Relaxed structures: P63/mmc Dy(0001) on Fm-3m Th(111)

1 cell of Dy(0001) on 1 of Th(111), with [2-1-10] along [10-1]; the film is strained by −1.9% and −1.9% in the plane and +1.6% along its normal. The learned potential PET-MAD placed the film on the substrate, for up to three pairs of terminations. DFT then relaxed up to 6 Å on each side of the interface, with the rest of the substrate held and the rest of the film rigid, and the same atoms of each slab alone.

The interface (Dy5Th4), relaxed in r2SCAN+rVV10:
9
Lattice="3.551 0 0 -1.7755 3.0753 0 0 0 35.84" pbc="T T F"
Th 0 0.036 6.562
Th 1.775 1.033 9.314
Th 0.03 2.08 12.161
Th -0.01 0.026 15.031
Dy 0.041 2.071 17.914
Dy 0.04 0.028 20.731
Dy 0.04 2.082 23.563
Dy 0.04 0.029 26.468
Dy 0.04 2.069 29.255

The strained slab of P63/mmc Dy(0001) alone (Dy5), relaxed in r2SCAN+rVV10:
5
Lattice="3.551 0 0 -1.7755 3.0753 0 0 0 25.6" pbc="T T F"
Dy 0.093 2.068 7.188
Dy 0.061 0.039 9.947
Dy 0.063 2.09 12.8
Dy 0.064 0.037 15.706
Dy 0.064 2.077 18.493
